Relaxed structures from a DFT study of W on S's site in free-standing monolayer WS2 (2H) under 2% biaxial compression

They can include metastable forms and reference structures, such as a clean host or a free molecule. Learned potentials proposed many of the starting structures, and made any amorphous part.

A slab (S71W37, net moment 2 μB), relaxed in rev-vdW-DF2:
108
Lattice="18.6587 0 0 -9.3293 16.1589 0 0 0 19" pbc="T T F"
S -0.001 1.805 7.705
S 3.148 1.799 7.812
S 15.513 1.8 7.814
S -1.557 4.512 7.842
S 1.557 4.513 7.843
S -7.71 15.222 7.772
S 7.711 15.225 7.778
S 6.237 1.804 7.889
S 9.329 1.8 7.911
S 12.422 1.802 7.889
S 4.671 4.504 7.899
S 7.777 4.5 7.923
S 10.879 4.499 7.921
S 13.985 4.504 7.894
S -3.114 7.184 7.917
S 0.001 7.199 7.902
S 3.115 7.182 7.924
S 6.221 7.19 7.937
S 9.327 7.19 7.939
S 12.435 7.19 7.931
S -4.666 9.869 7.929
S -1.555 9.872 7.923
S 1.559 9.871 7.927
S 4.668 9.87 7.937
S 7.773 9.875 7.935
S 10.882 9.875 7.931
S -6.218 12.55 7.899
S -3.1 12.552 7.908
S 0.002 12.557 7.917
S 3.104 12.552 7.915
S 6.22 12.553 7.909
S 9.327 12.562 7.891
S -4.62 15.239 7.856
S 4.623 15.239 7.862
S -1.541 15.253 7.9
S 1.544 15.253 7.903
W 0.003 0.009 9.272
W 3.129 0.007 9.405
W 15.531 0.011 9.411
W 1.524 2.649 9.373
W -1.523 2.652 9.377
W 6.225 0.001 9.481
W 9.33 0 9.505
W 12.435 0.002 9.485
W 4.659 2.691 9.467
W 7.773 2.694 9.509
W 10.886 2.694 9.508
W 13.998 2.693 9.465
W -3.098 5.366 9.487
W -0.002 5.372 9.459
W 3.095 5.363 9.494
W 6.216 5.386 9.521
W 9.329 5.389 9.529
W 12.442 5.387 9.516
W -4.661 8.074 9.528
W -1.554 8.071 9.514
W 1.554 8.07 9.518
W 4.661 8.074 9.535
W 7.774 8.085 9.539
W 10.884 8.085 9.535
W -6.22 10.78 9.523
W -3.109 10.77 9.521
W 0 10.767 9.523
W 3.11 10.77 9.528
W 6.222 10.781 9.53
W 9.329 10.788 9.521
W -7.775 13.493 9.464
W -4.663 13.466 9.486
W -1.554 13.464 9.508
W 1.555 13.464 9.511
W 4.665 13.469 9.494
W 7.779 13.499 9.472
S 3.035 1.777 11.022
S 15.622 1.786 11.023
S -1.506 4.394 11.047
S -7.805 15.393 11.005
S 7.812 15.408 11.015
S 6.196 1.791 11.085
S 9.33 1.794 11.106
S 12.463 1.795 11.085
S 1.496 4.389 11.051
S 4.644 4.463 11.093
S 7.768 4.481 11.118
S 10.891 4.482 11.116
S 14.013 4.467 11.089
S -3.097 7.148 11.108
S -0.002 7.144 11.095
S 3.095 7.146 11.114
S 6.215 7.174 11.131
S 9.331 7.183 11.133
S 12.445 7.175 11.125
S -4.665 9.878 11.122
S -1.556 9.865 11.119
S 1.553 9.865 11.122
S 4.665 9.878 11.129
S 7.779 9.893 11.129
S 10.883 9.893 11.125
S -6.234 12.608 11.09
S -3.118 12.578 11.104
S -0.001 12.571 11.112
S 3.118 12.58 11.11
S 6.238 12.612 11.098
S 9.333 12.62 11.082
S -4.683 15.279 11.055
S -1.563 15.267 11.097
S 1.562 15.268 11.099
S 4.684 15.283 11.062
W 0.015 1.536 11.295

A slab (S71W37, charge -1, net moment 3 μB), relaxed in rev-vdW-DF2:
108
Lattice="18.6587 0 0 -9.3293 16.1589 0 0 0 19" pbc="T T F"
S 0 1.796 7.676
S 3.145 1.783 7.755
S 6.232 1.798 7.843
S 12.427 1.798 7.843
S 15.514 1.783 7.756
S -1.562 4.525 7.755
S 1.562 4.525 7.756
S 4.673 4.494 7.832
S 13.985 4.494 7.832
S -3.118 7.191 7.843
S 0 7.215 7.816
S 3.118 7.191 7.843
S -6.215 12.556 7.843
S 6.215 12.556 7.843
S 9.33 12.557 7.832
S -7.747 15.237 7.756
S -4.636 15.245 7.816
S 4.637 15.245 7.816
S 7.747 15.237 7.755
S 9.329 1.797 7.865
S 7.778 4.49 7.867
S 10.88 4.49 7.867
S 6.223 7.184 7.867
S 9.329 7.182 7.877
S 12.436 7.184 7.867
S -4.666 9.874 7.865
S -1.556 9.884 7.855
S 1.557 9.884 7.855
S 4.666 9.874 7.865
S 7.774 9.871 7.867
S 10.885 9.871 7.867
S -3.103 12.562 7.855
S 0 12.568 7.86
S 3.103 12.563 7.855
S -1.547 15.258 7.855
S 1.547 15.258 7.855
W 0 0.032 9.3
W -1.527 2.677 9.301
W 1.527 2.677 9.3
W 3.106 0.002 9.372
W 6.217 0 9.437
W 12.442 0 9.437
W 15.552 0.002 9.372
W 4.647 2.687 9.411
W 14.011 2.687 9.411
W -3.096 5.375 9.411
W 0 5.383 9.372
W 3.095 5.375 9.411
W -1.554 8.077 9.437
W 1.554 8.077 9.437
W -7.777 13.484 9.411
W -4.666 13.468 9.437
W 4.666 13.468 9.437
W 7.778 13.484 9.411
W 9.329 -0.001 9.459
W 7.77 2.691 9.46
W 10.889 2.691 9.46
W 6.213 5.383 9.455
W 9.329 5.384 9.471
W 12.445 5.383 9.455
W -4.66 8.077 9.46
W 4.66 8.077 9.46
W 7.773 8.08 9.471
W 10.886 8.08 9.471
W -6.22 10.778 9.46
W -3.109 10.773 9.459
W 0 10.772 9.457
W 3.109 10.773 9.459
W 6.22 10.778 9.46
W 9.329 10.779 9.455
W -1.555 13.466 9.457
W 1.555 13.466 9.457
S 2.993 1.787 10.97
S 6.183 1.794 11.036
S 12.475 1.794 11.036
S 15.665 1.787 10.97
S -1.49 4.393 10.97
S 1.489 4.392 10.97
S 4.632 4.47 11.025
S 14.026 4.47 11.025
S 0 7.148 11.014
S -3.091 7.151 11.036
S 3.091 7.151 11.036
S -6.237 12.6 11.035
S 6.237 12.6 11.035
S 9.33 12.605 11.025
S -4.695 15.278 11.014
S 4.695 15.278 11.014
S -7.825 15.366 10.97
S 7.825 15.366 10.969
S 9.329 1.794 11.058
S 7.763 4.483 11.061
S 10.896 4.483 11.06
S 6.209 7.175 11.061
S 9.329 7.182 11.069
S 12.449 7.174 11.06
S -4.663 9.876 11.058
S -1.553 9.863 11.05
S 1.553 9.864 11.05
S 4.663 9.876 11.058
S 7.776 9.887 11.06
S 10.883 9.887 11.06
S -3.119 12.575 11.05
S 0 12.568 11.057
S 3.119 12.575 11.05
S -1.566 15.266 11.05
S 1.565 15.266 11.05
W 0.002 1.795 11.324
